Relaxed structures: amorphous Si71Li17Na12 oxide

A learned potential made each cell by melting and quenching, and DFT then relaxed it at 0 K.

A cell of the glass, with its volume free (Li7Na5O62Si28), relaxed in r2SCAN+rVV10:
102
Lattice="10.9634 0 0 0 10.9634 0 0 0 10.9634" pbc="T T T"
O 7.017 10.264 0.303
O 7.49 5.91 0.525
Si 10.653 4.371 0.592
O 9.11 8.216 0.643
Si 1.659 0.512 0.837
O 3.038 7.071 0.838
Li 0.02 8.349 0.881
O 5.557 2.096 0.982
O 1.156 4.077 1.072
O 10.01 5.779 1.104
O 3.017 1.301 1.243
O 9.536 3.269 1.174
Si 8.741 6.814 1.21
O 1.731 9.923 1.325
O 8.729 0.822 1.49
O 0.407 1.257 1.567
Li 7.624 4.144 1.684
Si 9.89 1.847 1.89
Si 4.43 1.54 2.006
Si 3.052 6.741 2.426
O 5.575 8.421 2.363
O 4.934 0.19 2.696
O 4.202 5.617 2.655
Li 6.176 6.685 2.704
O 8.117 6.857 2.734
O 0.442 8.265 2.76
O 4.132 2.871 2.936
Si 1.752 9.315 2.866
O 1.71 5.99 3.044
O 6.429 4.421 3.058
O 2.969 8.219 3.119
Si 5.656 9.745 3.201
Na 1.603 3.479 3.298
Si 4.9 4.272 3.373
O 9.911 2.18 3.487
Si 0.549 6.932 3.713
O 7.183 10.122 3.666
O 1.694 10.46 3.921
O 10.15 6.152 3.997
Li 0.435 0.718 4.3
Si 8.713 6.936 4.26
O 9.044 8.498 4.648
O 4.865 9.592 4.677
O 9.43 0.108 4.779
Si 8.984 1.705 4.785
O 7.452 1.998 4.761
Si 8.287 9.908 4.803
O 4.481 4.345 4.957
O 1.024 7.483 5.128
O 4.847 6.9 5.24
Na 7.519 4.185 5.272
O 7.793 6.292 5.339
O 1.269 2.141 5.376
Na 2.843 0.215 5.626
Si 4.559 8.42 5.712
Si 4.318 5.546 6.023
O 9.691 2.414 6.086
Li 6.375 2.064 6.249
O 3.05 8.563 6.281
O 7.601 10.078 6.293
O 2.774 5.909 6.385
Si 1.971 7.338 6.386
Si 0.289 2.49 6.572
O 5.336 0.427 6.989
O 5.537 8.669 6.999
Si 6.308 10.08 7.238
O 5.213 5.28 7.326
Na 7.175 6.958 7.282
O 0.421 3.942 7.367
O 7.213 3.252 7.494
O 4.743 2.881 7.595
O 1.026 7.494 7.654
O 0.404 1.4 7.837
O 2.942 0.9 7.966
Si 4.491 1.383 8.064
Si 6.02 4.072 8.203
Li 8.554 2.554 8.593
O 6.666 10.102 8.786
Si 1.656 1.404 8.861
Si 0.825 4.183 8.923
O 7.018 5.374 8.898
Si 1.437 7.193 9.2
O 1.888 2.971 9.307
O 1.62 5.54 9.267
O 3.005 7.665 9.314
O 4.979 1.099 9.583
O 5.66 3.595 9.817
O 7.047 7.834 9.765
O 10.477 4.144 9.897
Li 9.805 8.963 9.975
O 9.423 10.783 10.024
Si 6.65 6.291 10.147
O 1.514 0.517 10.189
O 7.533 1.698 10.248
O 0.419 7.875 10.154
Si 6.382 9.282 10.166
Si 5.965 2.113 10.394
O 5.044 6.309 10.465
Si 3.996 7.566 10.571
O 4.837 8.955 10.559
Na 3.137 4.368 10.892
Si 8.277 0.322 10.95

A cell of the glass, with its volume free (Li7Na5O62Si28), relaxed in r2SCAN+rVV10:
102
Lattice="11.28 0 0 0 11.28 0 0 0 11.28" pbc="T T T"
Si 6.299 1.486 0.101
O 9.016 5.641 0.074
O 7.868 1.057 0.219
O 3.672 1.684 0.309
Si 9.726 7.106 0.287
O 5.517 0.098 0.543
Si 3.031 3.147 0.525
Li 7.392 10.446 0.532
Si 3.834 0.136 0.633
O 10.345 1.886 0.595
Si 11.26 3.235 0.781
O 1.5 2.827 0.956
O 6.093 2.748 1.078
O 4.887 8.586 1.47
O 9.552 7.691 1.78
O 3.764 3.688 1.893
O 10.781 4.168 1.988
O 7.453 9.253 2.226
O 3.411 11.126 2.173
Si 5.165 3.057 2.384
Si 5.887 8.963 2.697
Si 8.897 8.665 2.923
O 8.517 4.852 3.136
O 5.035 1.671 3.223
O 5.93 4.177 3.211
Si 4.347 0.216 3.447
Si 10.111 4.619 3.374
O 9.861 9.793 3.485
O 5.471 10.317 3.509
O 5.806 7.699 3.698
O 10.829 5.943 3.96
Si 7.252 4.415 4.067
O 8.359 7.719 4.143
Li 0.487 9.447 4.092
Li 10.327 0.282 4.319
O 10.255 3.399 4.439
O 0.867 0.068 4.456
O 3.507 0.244 4.811
Si 6.938 7.238 4.756
O 2.15 2.506 4.887
O 7.663 3.061 4.864
O 1.803 5.174 5.008
O 6.923 5.657 5.049
Si 2.023 0.865 5.177
Si 0.56 6.227 5.222
O 0.911 7.776 5.394
Si 9.155 2.87 5.542
Si 2.557 3.894 5.594
O 4.176 4.305 5.691
O 9.489 1.361 5.887
Na 7.726 11.211 5.916
O 6.666 8.006 6.156
O 11.164 5.617 6.592
O 1.858 0.751 6.787
O 9.148 3.984 6.755
Na 10.586 8.694 6.778
O 8.886 6.786 6.872
Si 9.711 5.431 7.248
Si 7.893 8.041 7.248
O 8.564 9.482 7.237
O 2.55 3.731 7.294
Si 4.162 4.2 7.33
Li 1.814 8.131 7.281
O 6.63 0.68 7.702
Na 10.909 1.341 7.738
O 5.291 3.171 7.835
Na 5.605 9.87 8.229
Si 2.484 0.62 8.291
O 4.089 0.919 8.323
Si 5.551 1.622 8.349
O 4.304 5.474 8.324
O 0.318 7.907 8.513
O 2.465 10.258 8.515
O 3.333 7.948 8.578
O 7.185 7.697 8.666
Li 8.268 10.983 8.665
O 9.721 5.314 8.852
O 1.545 1.519 9.203
Li 1.82 3.518 9.266
Si 3.454 6.485 9.309
O 9.68 0.766 9.544
O 1.91 6.035 9.551
Si 2.992 9.328 9.778
O 5.922 2.018 9.912
Si 0.905 7.341 9.859
Li 5.117 3.971 9.994
O 7.325 10.002 9.987
Si 7.6 8.451 10.053
O 4.617 9.163 10.219
O 8.692 3.225 10.268
Si 9.591 4.583 10.264
O 3.307 3.939 10.471
O 9.12 8.166 10.51
O 1.862 8.471 10.588
Na 0.567 0.158 10.717
Si 9.171 1.7 10.705
O 11.096 4.057 10.659
O 4.292 6.654 10.727
O 2.873 10.641 10.922
O 11.252 6.89 11.119
O 6.664 7.69 11.16
Si 5.083 7.986 11.238

A cell of the glass, with its volume free (Li6Na4O61Si28), relaxed in r2SCAN+rVV10:
99
Lattice="11.2026 0 0 0 11.2026 0 0 0 11.2026" pbc="T T T"
O 8.47 2.171 0.131
Si 5.217 7.944 0.248
Si 5.992 4.912 0.267
O 5.27 6.346 0.297
O 8.863 8.987 0.277
O 11.064 2.542 0.589
Si 10.07 10.001 0.66
Si 7.995 0.786 0.822
O 2.252 1.48 0.894
Si 1.389 2.885 0.924
O 8.51 6.175 0.937
O 9.335 0.045 1.392
O 0.079 9.405 1.499
O 6.602 4.597 1.729
O 5.152 8.548 1.714
O 1.986 7.536 1.793
O 6.915 1.025 2.013
O 1.479 3.745 2.27
Si 7.92 5.453 2.297
Li 3.458 8.788 2.407
Si 0.868 8.423 2.505
O 9.037 4.288 2.646
Li 2.657 6.093 2.889
Li 6.488 7.903 2.889
O 7.537 6.486 3.445
O 10.914 7.677 3.365
Si 7.136 1.339 3.594
O 1.769 9.363 3.574
O 8.681 1.805 3.714
Si 1.032 3.919 3.825
Si 9.296 3.303 3.896
O 10.889 3.109 4.128
O 0.883 5.527 4.061
O 6.16 2.495 4.201
O 3.775 5.7 4.299
O 6.803 0.008 4.497
O 2.306 3.401 4.664
Si 0.009 6.785 4.713
O 8.566 3.972 5.129
Si 1.372 9.41 5.171
Si 3.308 4.559 5.279
O 0.209 10.529 5.324
Li 8.243 6.755 5.416
O 1.023 7.84 5.555
O 10.052 6.363 5.652
O 4.986 9.728 5.742
Si 5.677 2.643 5.762
O 4.592 3.794 5.943
Na 5.492 6.462 5.927
Si 5.926 11.022 5.859
O 5.072 1.176 6.175
O 2.525 9.843 6.193
O 2.414 5.13 6.53
Si 8.045 4.107 6.644
O 9.173 10.409 6.565
Si 10.62 11.066 6.636
O 7.573 8.242 6.71
O 10.599 1.478 6.816
O 6.925 2.886 6.782
Si 3.88 9.184 6.829
O 7.403 5.521 6.874
Li 2.136 7.005 7.019
O 3.868 7.635 7.002
O 6.789 10.806 7.216
Si 7.966 9.635 7.324
O 9.37 3.769 7.556
Si 10.569 2.72 7.874
O 0.795 3.492 7.896
Na 10.295 6.175 7.887
O 0.168 10.413 7.911
Si 1.875 4.726 8.015
Li 7.591 6.894 8.099
O 4.048 9.921 8.339
O 1.268 6.065 8.603
O 3.268 4.242 8.764
Na 5.702 0.783 8.914
O 8.261 9.585 8.928
O 10.227 2.123 9.349
Si 0.685 10.495 9.402
O 8.863 6.713 9.478
O 1.74 9.248 9.616
O 1.556 0.636 9.661
Si 3.359 9.474 9.748
O 3.766 1.93 9.935
Si 3.526 3.538 10.17
O 7.141 4.874 10.335
Si 7.722 9.472 10.43
O 3.882 8.158 10.491
O 6.418 8.542 10.517
O 10.691 10.476 10.452
O 9.715 4.422 10.566
Si 8.596 5.637 10.586
Si 2.784 0.878 10.683
Na 1.737 6.924 10.664
Si 9.843 2.836 10.761
O 3.616 10.701 10.814
O 7.301 11.026 10.885
O 2.137 3.799 10.999
O 4.811 3.904 11.037

A cell of the glass, with its volume free (Li7Na5O62Si28), relaxed in r2SCAN+rVV10:
102
Lattice="11.1381 0 0 0 11.1381 0 0 0 11.1381" pbc="T T T"
Li 6.77 9.683 0.109
O 11.075 4.483 0.341
O 4.144 6.932 0.342
O 8.687 1.731 0.406
Si 5.551 4.198 0.439
O 3.809 10.505 0.396
Si 5.793 7.107 0.524
O 0.045 0.817 0.827
Si 1.474 4.631 0.796
O 6.519 0.292 0.853
O 6.302 5.58 0.933
O 8.95 8.926 0.86
Si 7.1 1.765 0.957
O 2.211 3.216 1.207
Si 9.761 1.248 1.492
Na 2.127 0.464 1.636
Na 8.467 4.292 1.598
Na 3.077 8.695 1.632
O 5.949 8.164 1.729
Li 4.891 0.063 1.779
O 4.702 3.833 1.778
O 1.557 5.504 2.186
Si 3.431 2.983 2.337
O 7.126 2.417 2.444
O 10.041 2.522 2.445
Si 9.084 9.487 2.388
O 9.167 11.13 2.356
O 3.757 1.484 2.666
O 10.454 8.887 2.977
O 1.784 9.985 3.124
Si 6.169 8.751 3.251
O 7.791 9.111 3.274
Li 6.112 3.724 3.362
O 5.321 10.078 3.413
Na 7.033 0.483 3.678
O 2.984 3.836 3.682
Si 1.677 4.798 3.652
Si 10.107 3.183 3.902
Si 0.466 9.606 3.902
O 0.436 3.818 3.986
O 8.99 4.355 4.117
O 5.805 7.567 4.291
Na 3.502 10.963 4.386
O 10.806 10.896 4.554
O 5.612 4.867 4.734
O 1.708 5.906 4.802
O 9.828 2.105 5.039
O 0.745 8.636 5.165
Si 6.112 6.278 5.256
O 10.38 6.133 5.416
O 7.739 6.299 5.376
Si 9.879 0.58 5.548
Si 8.986 5.33 5.473
O 8.292 0.129 5.717
Li 4.268 3.935 5.704
Si 0.715 5.844 6.083
Si 0.365 8.526 6.723
O 3.868 2.282 6.846
O 9.068 4.419 6.835
O 3.192 5.223 6.78
O 5.465 6.636 6.752
O 3.376 8.077 6.833
O 3.547 10.746 6.81
O 0.572 4.393 6.878
O 5.949 0.565 6.992
O 10.55 0.617 7.011
O 9.933 8.794 6.958
Si 7.462 0.063 7.165
Si 3.885 6.562 7.242
O 0.855 7.031 7.166
Li 2.531 3.566 7.335
Si 4.389 0.914 7.453
Si 2.915 9.439 7.572
O 1.29 9.556 7.561
O 7.547 9.672 7.711
Si 10.351 4.222 7.821
Si 8.722 8.524 8.024
O 8.029 7.123 8.059
O 8.253 1.066 8.178
Si 9.856 1.236 8.339
Li 6.241 7.708 8.353
O 10.314 2.767 8.5
O 3.859 6.64 8.883
O 10.55 5.304 8.984
O 4.247 0.754 9.093
O 3.372 9.478 9.124
O 9.348 8.901 9.481
O 10.384 0.375 9.563
Li 7.673 6.317 9.68
Si 3.409 10.84 10.047
O 1.86 0.329 10.126
O 4.615 4.604 10.321
Si 3.654 5.921 10.289
O 6.453 7.692 10.345
Si 10.171 5.525 10.553
Si 0.375 11.102 10.597
O 2.176 5.41 10.691
O 8.651 5.309 10.826
Si 10.08 8.548 10.854
O 10.656 7.051 10.955
O 0.234 9.539 11.008
O 6.452 2.956 11.132

A cell of the glass, with its volume free (Li7Na5O62Si28), relaxed in r2SCAN+rVV10:
102
Lattice="11.0386 0 0 0 11.0386 0 0 0 11.0386" pbc="T T T"
O 7.366 6.827 0.202
Na 7.893 0.751 0.253
O 1.682 2.399 0.498
Si 5.225 3.31 0.465
O 1.198 10.774 0.663
O 5.808 4.792 0.785
Si 1.461 4.015 0.895
Si 9.614 3.55 1.034
O 7.281 9.328 0.989
Si 2.023 0.997 1.233
Si 7.137 5.59 1.202
O 3.598 0.49 1.339
O 8.495 4.717 1.288
O 9.198 2.117 1.544
O 0.008 4.042 1.726
Na 3.437 8.926 1.765
O 5.163 2.494 1.908
O 2.511 4.64 1.965
Si 4.762 1.015 2.391
O 6.05 11.033 2.374
Si 6.674 9.533 2.458
O 1.545 1.265 2.745
O 6.768 6.183 2.672
O 1.773 7.084 2.897
O 5.476 8.478 2.868
Li 9.727 1.451 3.197
Si 2.605 5.664 3.235
O 4.142 6.221 3.2
O 10.5 8.397 3.263
O 1.764 9.679 3.333
Si 5.562 6.914 3.43
O 7.914 9.3 3.465
Si 1.012 8.266 3.702
Si 1.165 0.114 3.833
O 4.224 0.945 3.879
O 10.663 0.168 4.126
Li 0.561 3.863 4.114
Si 9.128 8.447 4.112
O 8.766 6.858 4.313
O 2.071 4.94 4.533
O 5.906 6.87 4.99
O 1.985 0.61 5.162
O 10.45 2.897 5.262
O 1.115 8.078 5.311
Si 3.569 1.041 5.378
O 9.314 9.091 5.563
Li 0.092 1.183 5.736
O 8.327 4.492 5.688
Si 8.731 6.074 5.72
O 3.803 2.485 5.959
Na 5.856 3.52 6.003
Li 2.782 4.074 6.074
O 4.209 10.794 6.168
Si 9.273 3.241 6.263
O 8.227 1.971 6.423
O 10.202 6.138 6.397
O 3.337 7.218 6.493
Si 6.261 7.315 6.504
O 6.011 8.893 6.63
O 7.803 6.904 6.742
Si 1.94 7.986 6.697
O 0.008 10.645 6.847
Si 9.744 9.683 6.972
Si 5.247 10.189 7.233
O 2.177 9.428 7.358
O 6.268 0.372 7.477
O 5.486 6.319 7.5
Si 7.766 0.929 7.614
O 8.663 10.645 7.614
Si 3.879 6.263 7.733
O 9.866 3.63 7.773
O 3.243 4.829 7.834
Si 10.57 6.864 7.787
O 1.125 7.052 7.779
O 9.993 8.382 7.942
Si 1.322 10.742 7.854
O 1.955 1.135 7.953
O 5.938 3.065 8.086
Na 3.85 2.489 8.306
O 4.551 9.708 8.624
O 8.021 1.706 9.019
Si 9.427 4.413 9.147
O 10.075 5.942 9.052
O 3.643 7.14 9.109
Si 6.961 2.995 9.245
Na 0.933 2.655 9.293
O 7.834 4.404 9.306
O 0.658 10.301 9.274
O 7.696 8.831 9.528
Si 4.062 8.599 9.697
Li 3.132 4.824 9.816
Li 9.531 8.636 9.865
O 10 3.602 10.433
O 2.767 9.119 10.537
O 3.962 3.359 10.579
O 1.426 4.861 10.591
Li 0.554 6.51 10.573
Si 1.163 9.549 10.611
O 6.489 2.562 10.75
Si 6.909 8.319 10.767
O 5.244 8.374 10.785
O 0.201 8.323 10.879

A cell of the glass, with its volume free (Li6Na4O61Si28), relaxed in r2SCAN+rVV10:
99
Lattice="11.3005 0 0 0 11.3005 0 0 0 11.3005" pbc="T T T"
O 10.352 6.002 0.042
Si 6.591 7.233 0.012
O 0.032 10.719 0.016
Si 3.45 2.099 0.262
Si 8.074 0.746 0.364
Na 1.394 5.065 0.44
O 5.136 10.362 0.418
Si 9.637 7.388 0.55
O 8.052 7.183 0.673
O 2.939 6.809 0.993
O 9.559 1.148 1.096
O 2.531 3.109 1.137
Li 9.914 3.159 1.106
O 5.527 7.327 1.215
O 4.376 1.305 1.312
Si 10.845 0.174 1.352
O 6.999 0.579 1.573
Si 5.467 0.076 1.669
O 0.781 1.078 1.85
O 0.165 3.671 1.975
Si 4.124 7.26 2.003
O 10.209 7.745 2
Si 1.303 2.605 2.148
O 10.449 10.373 2.483
O 3.628 8.713 2.566
Si 10.771 8.874 3.011
O 1.059 8.634 3.072
O 5.147 10.931 3.149
Li 3.509 0.554 3.299
O 4.304 6.311 3.305
O 2.172 2.28 3.533
Si 2.501 8.864 3.721
O 2.537 10.387 4.326
O 10.137 8.622 4.447
Li 6.109 9.71 4.479
Si 4.278 6.984 4.824
O 2.812 7.764 4.88
Si 1.805 2.489 5.102
Li 9.629 6.068 5.077
O 5.46 7.967 5.147
O 0.38 3.194 5.154
O 9.153 4.194 5.249
O 7.917 9.858 5.429
Li 8.883 0.129 5.562
Si 8.956 8.654 5.608
O 3.002 3.376 5.729
O 8.331 7.193 5.697
Na 7.192 5.105 5.831
O 4.278 5.694 5.84
O 1.841 1.057 5.858
Si 2.281 10.803 5.892
Si 10.5 3.931 6.015
O 11.057 5.463 6.379
Li 6.667 7.581 6.501
O 1.126 9.86 6.478
O 3.76 10.666 6.602
Si 3.401 4.62 6.654
O 10.05 0.489 6.883
O 9.889 8.947 6.967
O 2.149 5.354 7.306
O 10.494 3.132 7.428
Si 0.123 9.037 7.448
Si 0.695 5.957 7.627
O 0.755 7.558 7.608
O 6.461 6.18 7.764
O 4.339 4.085 7.902
Si 10.251 1.611 7.955
O 4.626 1.434 8.144
Si 4 11.225 8.113
Na 8.719 10.397 8.607
O 2.455 11.259 8.64
O 2.342 2.596 8.658
Na 4.37 6.443 8.743
O 8.845 1.731 8.8
Si 3.961 2.781 8.787
O 0.081 9.707 8.925
O 7.29 3.897 8.972
O 0.012 5.372 8.982
Si 7.179 5.54 9.003
O 4.99 10.305 8.992
O 0.125 1.305 9.087
O 8.739 6.042 9.215
Si 1.7 1.238 9.318
Si 8.296 2.895 9.755
O 2.42 6.282 9.837
Si 10.008 5.31 9.898
O 9.586 3.785 10.319
O 6.401 8.506 10.315
O 4.297 2.872 10.384
O 6.359 5.908 10.398
O 3.822 8.477 10.382
Si 5.099 9.477 10.394
Si 0.054 9.343 10.492
O 8.189 10.871 10.663
O 2.324 1.17 10.822
Si 2.587 7.492 10.809
O 9.986 8.513 10.753
O 1.292 8.458 11.013
O 7.651 2.243 11.066
